Relaxed surfaces of Th2HgTe (Fm-3m)

Miller indices refer to the conventional cell with roughly a = 7.7 Å. A slab's termination, or an adsorbate's site, needn't be the most stable one. Unless it was free, the lattice is the bulk crystal's, which may come from another functional.

A (110) slab (6 Hg, 6 Te and 12 Th atoms), relaxed in r2SCAN+rVV10 with the first 8 atoms held:
24
Lattice="5.4129 0 0 0 7.6549 0 0 0 29.1522" pbc="T T F"
Hg 0 0 13.223
Th 2.706 1.914 13.223
Te 0 3.827 13.223
Th 2.706 5.741 13.223
Te 2.706 0 15.929
Th 0 1.914 15.929
Hg 2.706 3.827 15.929
Th 0 5.741 15.929
Te 0 3.827 7.571
Hg 0 0 7.683
Th 2.706 1.871 8.003
Th 2.706 5.784 8.003
Te 2.706 0 10.524
Th 0 1.952 10.549
Hg 2.706 3.827 10.508
Th 0 5.703 10.549
Hg 0 0 18.644
Th 2.706 1.875 18.603
Te 0 3.827 18.629
Th 2.706 5.78 18.603
Th 0 1.957 21.149
Th 0 5.698 21.149
Hg 2.706 3.827 21.469
Te 2.706 0 21.581

A (111) slab (8 Hg, 8 Te and 16 Th atoms), relaxed in r2SCAN+rVV10:
32
Lattice="5.4129 0 0 0 9.3754 0 0 0 33.2983" pbc="T T F"
Te 0 3.133 7.885
Th 0 6.219 9.088
Th 2.706 2.216 9.262
Hg 0 0.135 9.769
Hg 2.706 5.204 9.975
Th 2.706 8.382 11.157
Th 0 3.487 11.321
Te 0 6.738 12.155
Te 2.706 1.973 12.38
Th 2.706 5.131 13.182
Th 0 0.381 13.412
Hg 0 3.417 14.51
Hg 2.706 8.061 14.488
Th 0 6.481 15.446
Th 2.706 1.654 15.581
Te 2.706 4.688 16.507
Te 0 -0.001 16.792
Th 0 3.033 17.717
Th 2.706 7.582 17.852
Hg 2.706 1.271 18.788
Hg 0 6.002 18.81
Th 2.706 4.307 19.886
Th 0 8.932 20.116
Te 0 2.715 20.919
Te 2.706 7.325 21.143
Th 2.706 1.2 21.977
Th 0 5.681 22.141
Hg 0 8.859 23.323
Hg 2.706 4.552 23.529
Th 0 2.471 24.036
Th 2.706 7.844 24.21
Te 2.706 1.555 25.413

A (331) slab (14 Hg, 14 Te and 28 Th atoms), relaxed in r2SCAN+rVV10:
56
Lattice="5.4129 0 0 0 23.5941 0 0 0 27.9132" pbc="T T F"
Te 0 3.044 7.667
Th 2.706 1.738 8.717
Hg 2.706 11.59 8.744
Te 2.706 7.683 8.878
Hg 0 23.336 8.855
Th 0 9.372 9.028
Th 0 13.104 8.951
Te 0 19.757 9.485
Th 0 5.724 9.576
Th 2.706 21.683 9.631
Hg 0 16.061 10.161
Th 2.706 17.829 10.2
Hg 2.706 4.34 10.298
Th 2.706 14.326 11.041
Th 0 2.456 11.062
Te 2.706 0.612 11.672
Th 2.706 10.698 11.729
Hg 0 8.731 11.934
Te 0 12.546 11.92
Th 2.706 7.131 12.121
Th 0 22.312 12.061
Hg 2.706 20.368 12.39
Te 0 5.22 12.708
Th 0 18.858 12.704
Te 2.706 16.981 13.207
Th 2.706 3.463 13.361
Th 0 15.374 13.396
Hg 0 1.242 13.957
Hg 2.706 13.039 13.957
Th 0 10.704 14.517
Th 2.706 22.614 14.552
Te 2.706 9.097 14.707
Th 0 7.22 15.21
Te 0 20.858 15.205
Hg 2.706 5.709 15.524
Th 2.706 18.947 15.792
Th 0 3.766 15.852
Te 0 13.531 15.993
Hg 0 17.347 15.98
Te 2.706 1.871 16.241
Th 2.706 15.38 16.184
Th 0 0.028 16.851
Th 2.706 11.751 16.872
Hg 2.706 21.738 17.615
Th 2.706 8.248 17.714
Hg 0 10.017 17.753
Th 2.706 4.395 18.282
Th 0 20.354 18.337
Te 0 6.32 18.428
Th 0 16.705 18.885
Th 0 12.974 18.962
Te 2.706 18.395 19.036
Hg 0 2.742 19.058
Th 2.706 0.745 19.196
Hg 2.706 14.487 19.169
Te 0 23.034 20.246

A (321) slab (11 Hg, 11 Te and 22 Th atoms), relaxed in r2SCAN+rVV10 with the first 12 atoms held:
44
Lattice="9.3754 0 0 3.1251 11.6931 0 0 0 25.8494" pbc="T T F"
Th 1.563 2.088 11.902
Hg 9.375 5.011 11.902
Th 7.813 7.935 11.902
Te 6.25 10.858 11.902
Te 7.813 1.67 12.925
Th 6.25 4.594 12.925
Hg 4.688 7.517 12.925
Th 3.125 10.44 12.925
Th 4.688 1.253 13.948
Te 3.125 4.176 13.948
Th 10.938 7.099 13.948
Hg 9.375 10.023 13.948
Te 5.961 1.206 7.604
Hg 2.866 7.051 7.778
Th 10.553 10.022 8.067
Th 4.195 3.877 8.23
Te 1.225 3.116 8.488
Hg 7.724 9.114 8.779
Th 3.1 0.224 9.009
Th 9.522 6.263 9.037
Te 6.416 5.659 9.495
Th 4.773 8.488 9.83
Hg 3.183 11.572 9.777
Th 7.737 2.683 9.994
Te 10.987 8.412 10.808
Hg 4.615 2.511 10.923
Th 9.287 11.288 11.033
Th 3.087 5.436 11.056
Th 9.464 3.746 14.816
Th 6.289 9.598 14.793
Hg 1.635 0.83 14.926
Te 7.764 6.622 15.042
Th 7.889 0.658 15.855
Th 4.603 6.546 16.019
Hg 6.192 3.462 16.073
Te 2.959 9.375 16.354
Th 3.15 3.117 16.84
Th 9.228 8.771 16.812
Hg 1.651 5.92 17.071
Te 5.025 0.225 17.361
Th 5.18 11.157 17.619
Th 8.198 5.012 17.782
Hg 6.51 7.983 18.071
Te 9.664 2.135 18.245
